Relaxed structures from a DFT study of the aqueous cleavage of the Ge-O bond of GeH(GeH3)2-OH (a cluster model of germanium) by H3PO4; 3 further explicit waters

They can include metastable forms and fragments. Learned potentials proposed many of the starting structures.

The reactants' complex (3 Ge, 17 H, 8 O and 1 P atoms, singlet), relaxed in B3LYP-D4 in a continuum of water:
29
pbc="F F F"
Ge 1.486 2.146 -1.145
Ge 0.814 0.231 -2.511
Ge 1.872 -1.913 -2.021
O -1.009 -0.053 -2.167
O 0.326 -0.467 1.297
P -1.238 -0.604 1.364
O -1.82 -0.281 2.693
O -1.853 0.338 0.262
O -1.517 -2.09 0.958
O 1.35 1.511 2.605
O -1.655 -2.612 -1.555
O -0.878 1.84 4.112
H 1.999 3.285 -2.05
H 0.277 2.65 -0.337
H 2.61 1.742 -0.174
H 0.836 0.559 -4.021
H 1.483 -2.409 -0.62
H 3.399 -1.719 -2.086
H 1.453 -2.961 -3.07
H -2.564 -2.824 -1.821
H 1.482 2.29 2.042
H -1.575 0.432 -2.789
H -1.508 0.216 -0.685
H 0.604 1.746 3.216
H 0.733 0.341 1.772
H -1.472 -1.714 -1.93
H -1.575 -2.315 -0.041
H -1.284 1.057 3.662
H -0.778 1.58 5.04

The products' complex (3 Ge, 17 H, 8 O and 1 P atoms, singlet), relaxed in B3LYP-D4 in a continuum of water:
29
pbc="F F F"
Ge -0.083 -1.184 -2.728
Ge -0.003 1.112 -1.901
Ge -2.079 2.063 -1.038
O 0.543 -3.177 0.457
O 0.16 -0.537 1.017
P 1.293 0.434 0.869
O 2.713 -0.212 1.009
O 1.343 1.527 1.988
O 1.258 1.164 -0.508
O -0.922 2.51 2.694
O -2.048 0.051 2.494
O 3.033 -2.41 -0.291
H 1.33 -1.794 -2.721
H -1.027 -2.036 -1.863
H -0.617 -1.151 -4.174
H 0.714 2.063 -2.881
H -2.846 1.02 -0.21
H -1.771 3.295 -0.166
H -2.944 2.495 -2.238
H -0.02 -3.4 -0.301
H 0.325 -2.235 0.662
H 2.869 -1.061 0.456
H 0.445 1.955 2.242
H -1.28 3.084 1.998
H -1.471 1.682 2.656
H -2.814 0.043 1.899
H -1.286 -0.229 1.93
H 3.038 -2.256 -1.249
H 2.146 -2.816 -0.101

An intermediate (3 Ge, 17 H, 8 O and 1 P atoms, singlet), relaxed in B3LYP-D4 in a continuum of water:
29
pbc="F F F"
Ge -0.172 -2.546 -1.778
Ge 0.32 -0.723 -0.247
Ge 2.62 -0.016 0.135
O 0.752 -2.465 1.52
O -0.733 3.019 -2.354
P -0.769 2.093 -1.052
O -0.192 0.73 -1.481
O -0.101 2.736 0.114
O -2.311 1.937 -0.797
O 0.121 1.844 2.698
O -3.484 -0.047 -2.015
O 0.969 -0.641 3.526
H 0.478 -3.856 -1.302
H -1.7 -2.743 -1.872
H 0.366 -2.185 -3.176
H -0.736 -0.416 0.822
H 2.711 0.989 1.297
H 3.137 0.658 -1.152
H 3.501 -1.238 0.454
H -3.604 0.114 -2.965
H 0.162 3.279 -2.634
H 1.606 -2.906 1.393
H 1.886 -0.502 3.807
H 0.027 2.109 1.75
H -0.735 2.052 3.101
H -2.916 -0.835 -1.969
H -2.762 1.182 -1.301
H 0.674 0.239 3.18
H 0.881 -1.862 2.298
